Relaxed crystal structures

Zn3HfS5 (P-6m2), relaxed in r2SCAN+rVV10:
{"group": "P-6m2", "cell": {"a": 3.779, "c": 15.425}, "sites": [["Zn", "1a", 0, 0, 0], ["Zn", "2h", "1/3", "2/3", 0.1792], ["Hf", "1d", "1/3", "2/3", 0.5], ["S", "1c", "1/3", "2/3", 0], ["S", "2g", 0, 0, 0.2023], ["S", "2i", "2/3", "1/3", 0.4022]]}

Zn3HfS5 (P3m1), relaxed in r2SCAN+rVV10:
{"group": "P3m1", "cell": {"a": 3.736, "c": 15.323}, "sites": [["Hf", "1a", 0, 0, 0], ["S", "1b", "1/3", "2/3", 0.0952], ["Zn", "1b", "1/3", "2/3", 0.257], ["S", "1c", "2/3", "1/3", 0.2995], ["Zn", "1c", "2/3", "1/3", 0.461], ["S", "1a", 0, 0, 0.5076], ["S", "1b", "1/3", "2/3", 0.7192], ["Zn", "1c", "2/3", "1/3", 0.6819], ["S", "1c", "2/3", "1/3", 0.9126]]}

Zn3HfS5 (P3m1), relaxed in r2SCAN+rVV10:
{"group": "P3m1", "cell": {"a": 7.456, "c": 15.32}, "sites": [["Hf", "3d", 0.5032, 0.4968, 0], ["S", "1c", "2/3", "1/3", 0.093], ["S", "3d", 0.1694, 0.8306, 0.0858], ["Zn", "1c", "2/3", "1/3", 0.3499], ["Zn", "3d", 0.1566, 0.8434, 0.2332], ["S", "1a", 0, 0, 0.2984], ["S", "3d", 0.4934, 0.5066, 0.2987], ["Hf", "1b", "1/3", "2/3", 0.3926], ["S", "1c", "2/3", "1/3", 0.5015], ["S", "3d", 0.1723, 0.8277, 0.4957], ["Zn", "1a", 0, 0, 0.5449], ["Zn", "3d", 0.501, 0.499, 0.5587], ["S", "1a", 0, 0, 0.6987], ["S", "3d", 0.5009, 0.4991, 0.7069], ["Zn", "1b", "1/3", "2/3", 0.7544], ["Zn", "3d", 0.8347, 0.1653, 0.7615], ["S", "1b", "1/3", "2/3", 0.9069], ["S", "3d", 0.8328, 0.1672, 0.91]]}

Zn3HfS5 (Pm), relaxed in r2SCAN+rVV10:
{"group": "Pm", "cell": {"a": 6.254, "b": 3.722, "c": 63.524, "beta": 90.92}, "sites": [["Zn", "1a", 0.01, 0, 0.002], ["S", "1a", 0.3539, 0, -0.0051], ["Zn", "1b", 0.4583, 0.5, 0.0131], ["S", "1b", 0.8379, 0.5, 0.0134], ["Zn", "1b", -0.0281, 0.5, 0.0483], ["S", "1b", 0.3434, 0.5, 0.0481], ["Zn", "1a", 0.4717, 0, 0.0657], ["S", "1a", 0.8446, 0, 0.0658], ["Zn", "1a", -0.0209, 0, 0.1002], ["S", "1a", 0.3507, 0, 0.1], ["Zn", "1b", 0.4815, 0.5, 0.1177], ["S", "1b", 0.8536, 0.5, 0.1179], ["Zn", "1b", -0.0128, 0.5, 0.1522], ["S", "1b", 0.3591, 0.5, 0.152], ["Zn", "1a", 0.4901, 0, 0.1697], ["S", "1a", 0.8621, 0, 0.1699], ["Zn", "1a", -0.0043, 0, 0.2043], ["S", "1a", 0.3676, 0, 0.204], ["Zn", "1b", 0.4986, 0.5, 0.2217], ["S", "1b", 0.8706, 0.5, 0.222], ["Zn", "1b", 0.0042, 0.5, 0.2563], ["S", "1b", 0.3761, 0.5, 0.256], ["Zn", "1a", 0.5071, 0, 0.2737], ["S", "1a", 0.8791, 0, 0.274], ["Zn", "1a", 0.0128, 0, 0.3083], ["S", "1a", 0.3847, 0, 0.308], ["Zn", "1b", 0.5156, 0.5, 0.3257], ["S", "1b", 0.8876, 0.5, 0.326], ["Zn", "1b", 0.0213, 0.5, 0.3604], ["S", "1b", 0.3932, 0.5, 0.3601], ["Zn", "1a", 0.5241, 0, 0.3778], ["S", "1a", 0.8961, 0, 0.378], ["Zn", "1a", 0.0298, 0, 0.4124], ["S", "1a", 0.4017, 0, 0.4121], ["Zn", "1b", 0.5326, 0.5, 0.4298], ["S", "1b", 0.9046, 0.5, 0.43], ["Zn", "1b", 0.0382, 0.5, 0.4643], ["S", "1b", 0.4102, 0.5, 0.4642], ["Zn", "1a", 0.5415, 0, 0.4819], ["S", "1a", 0.9132, 0, 0.482], ["Zn", "1a", 0.0454, 0, 0.5164], ["S", "1a", 0.4183, 0, 0.5163], ["Zn", "1b", 0.5513, 0.5, 0.5337], ["S", "1b", 0.9229, 0.5, 0.534], ["Zn", "1b", 0.0491, 0.5, 0.5689], ["S", "1b", 0.4287, 0.5, 0.5687], ["Zn", "1a", 0.6047, 0, 0.58], ["S", "1a", 0.9506, 0, 0.587], ["S", "1a", 0.5445, 0, 0.6297], ["S", "1b", 0.0491, 0.5, 0.6309], ["Hf", "1a", 0.2139, 0, 0.653], ["Hf", "1b", 0.7166, 0.5, 0.6524], ["S", "1a", 0.8797, 0, 0.675], ["S", "1b", 0.3867, 0.5, 0.6751], ["S", "1a", 0.5529, 0, 0.7224], ["S", "1b", 0.0527, 0.5, 0.7224], ["Hf", "1a", 0.221, 0, 0.7448], ["Hf", "1b", 0.721, 0.5, 0.7448], ["S", "1a", 0.8892, 0, 0.7672], ["S", "1b", 0.389, 0.5, 0.7672], ["S", "1a", 0.5587, 0, 0.8145], ["S", "1b", 0.0588, 0.5, 0.8145], ["Hf", "1a", 0.2269, 0, 0.8369], ["Hf", "1b", 0.7269, 0.5, 0.8369], ["S", "1a", 0.895, 0, 0.8593], ["S", "1b", 0.3951, 0.5, 0.8593], ["S", "1a", 0.5678, 0, 0.9067], ["S", "1b", 0.0613, 0.5, 0.9066], ["Hf", "1a", 0.2338, 0, 0.9286], ["Hf", "1b", 0.7308, 0.5, 0.9294], ["S", "1a", -0.0979, 0, 0.952], ["S", "1b", 0.3992, 0.5, 0.9508]]}

Zn3HfS5 (Pmma), relaxed in r2SCAN+rVV10:
{"group": "Pmma", "cell": {"a": 17.156, "b": 3.707, "c": 5.652}, "sites": [["Hf", "2a", 0, 0, 0], ["S", "4i", 0.1386, 0, 0.2145], ["S", "4j", 0.0464, 0.5, 0.7433], ["Zn", "4j", 0.1445, 0.5, 0.4606], ["Zn", "2e", 0.25, 0, 0.9661], ["S", "2f", 0.25, 0.5, 0.7176]]}

Zn3HfS5 (Pnma), no spin, relaxed in r2SCAN+rVV10:
{"group": "Pnma", "cell": {"a": 34.762, "b": 3.706, "c": 5.614}, "sites": [["Hf", "4c", 0.0452, 0.25, 0.9712], ["S", "4c", 0.0192, 0.75, 0.2371], ["S", "4c", 0.0699, 0.75, 0.72], ["S", "4c", 0.113, 0.25, 0.1993], ["Zn", "4c", 0.119, 0.75, 0.4437], ["Zn", "4c", 0.1673, 0.25, 0.9497], ["S", "4c", 0.1712, 0.75, 0.6999], ["S", "4c", 0.2217, 0.25, 0.1981], ["Zn", "4c", 0.2247, 0.75, 0.4493]]}

Zn3HfS5 (Pnma), relaxed in r2SCAN+rVV10:
{"group": "Pnma", "cell": {"a": 70.014, "b": 3.708, "c": 5.573}, "sites": [["Hf", "4c", 0.0225, 0.75, 0.9967], ["Hf", "4c", 0.0675, 0.25, 0.967], ["S", "4c", 0.0079, 0.25, 0.2517], ["S", "4c", 0.0364, 0.25, 0.7385], ["S", "4c", 0.0537, 0.75, 0.2305], ["S", "4c", 0.0799, 0.75, 0.7167], ["S", "4c", 0.1013, 0.25, 0.1955], ["Zn", "4c", 0.1043, 0.75, 0.4402], ["Zn", "4c", 0.1285, 0.25, 0.9479], ["S", "4c", 0.1302, 0.75, 0.6974], ["S", "4c", 0.1557, 0.25, 0.195], ["Zn", "4c", 0.1568, 0.75, 0.4469], ["Zn", "4c", 0.1827, 0.25, 0.9487], ["S", "4c", 0.1833, 0.75, 0.6966], ["S", "4c", 0.2096, 0.25, 0.196], ["Zn", "4c", 0.21, 0.75, 0.448], ["Zn", "4c", 0.2365, 0.25, 0.9484], ["S", "4c", 0.2367, 0.75, 0.6963]]}

Zn3HfS5 (Pmn21), relaxed in r2SCAN+rVV10:
{"group": "Pmn2_1", "cell": {"a": 3.711, "b": 70.155, "c": 5.559}, "sites": [["S", "2a", 0, 0.0079, 0.25], ["Hf", "2a", 0.5, 0.0225, 0.0062], ["S", "2a", 0, 0.037, 0.7521], ["S", "2a", 0.5, 0.0527, 0.2533], ["Hf", "2a", 0, 0.0673, -0.0005], ["S", "2a", 0.5, 0.082, 0.7454], ["S", "2a", 0, 0.0975, 0.2511], ["Hf", "2a", 0.5, 0.1122, 0.9968], ["S", "2a", 0, 0.1262, 0.7383], ["S", "2a", 0.5, 0.1433, 0.2315], ["Hf", "2a", 0, 0.1571, 0.9679], ["S", "2a", 0.5, 0.1695, 0.7176], ["S", "2a", 0, 0.1909, 0.1961], ["Zn", "2a", 0.5, 0.1939, 0.4407], ["Zn", "2a", 0, 0.218, 0.9484], ["S", "2a", 0.5, 0.2198, 0.6979], ["S", "2a", 0, 0.2453, 0.1951], ["Zn", "2a", 0.5, 0.2463, 0.4471], ["Zn", "2a", 0, 0.2722, 0.9487], ["S", "2a", 0.5, 0.2728, 0.6966], ["S", "2a", 0, 0.2991, 0.1958], ["Zn", "2a", 0.5, 0.2994, 0.4479], ["Zn", "2a", 0, 0.3259, 0.9483], ["S", "2a", 0.5, 0.3261, 0.6962], ["S", "2a", 0, 0.3527, 0.196], ["Zn", "2a", 0.5, 0.3528, 0.4481], ["Zn", "2a", 0, 0.3795, 0.9482], ["S", "2a", 0.5, 0.3796, 0.6961], ["S", "2a", 0, 0.4063, 0.196], ["Zn", "2a", 0.5, 0.4063, 0.4481], ["Zn", "2a", 0, 0.4331, 0.9482], ["S", "2a", 0.5, 0.4331, 0.6961], ["S", "2a", 0, 0.4598, 0.196], ["Zn", "2a", 0.5, 0.4599, 0.4482], ["Zn", "2a", 0, 0.4866, 0.9482], ["S", "2a", 0.5, 0.4866, 0.6961]]}

Zn3HfS5 (Pm), relaxed in r2SCAN+rVV10:
{"group": "Pm", "cell": {"a": 9.329, "b": 3.697, "c": 5.714, "beta": 111.96}, "sites": [["Hf", "1a", 0, 0, 0], ["S", "1a", 0.2761, 0, 0.3828], ["S", "1b", 0.0952, 0.5, 0.8037], ["Zn", "1b", 0.2843, 0.5, 0.6341], ["Zn", "1a", 0.4923, 0, 0.2618], ["S", "1b", 0.4946, 0.5, 1.0194], ["S", "1a", 0.7164, 0, 0.6433], ["Zn", "1b", 0.6896, 0.5, 0.8697], ["S", "1b", 0.9181, 0.5, 0.2208]]}

Zn3HfS5 (Pmma), relaxed in r2SCAN+rVV10:
{"group": "Pmma", "cell": {"a": 52.412, "b": 3.708, "c": 5.586}, "sites": [["Zn", "2e", 0.25, 0, 0.4466], ["Zn", "4i", 0.1092, 0, 0.4397], ["Zn", "4i", 0.1791, 0, 0.4459], ["Zn", "4j", 0.1415, 0.5, 0.9471], ["Zn", "4j", 0.214, 0.5, 0.9478], ["Hf", "2a", 0, 0, 0], ["Hf", "4j", 0.0601, 0.5, 0.9667], ["S", "2f", 0.25, 0.5, 0.1946], ["S", "4i", 0.0419, 0, 0.2305], ["S", "4i", 0.0767, 0, 0.7168], ["S", "4i", 0.1438, 0, 0.6969], ["S", "4i", 0.2145, 0, 0.6959], ["S", "4j", 0.0184, 0.5, 0.7408], ["S", "4j", 0.1052, 0.5, 0.1952], ["S", "4j", 0.1779, 0.5, 0.1941]]}
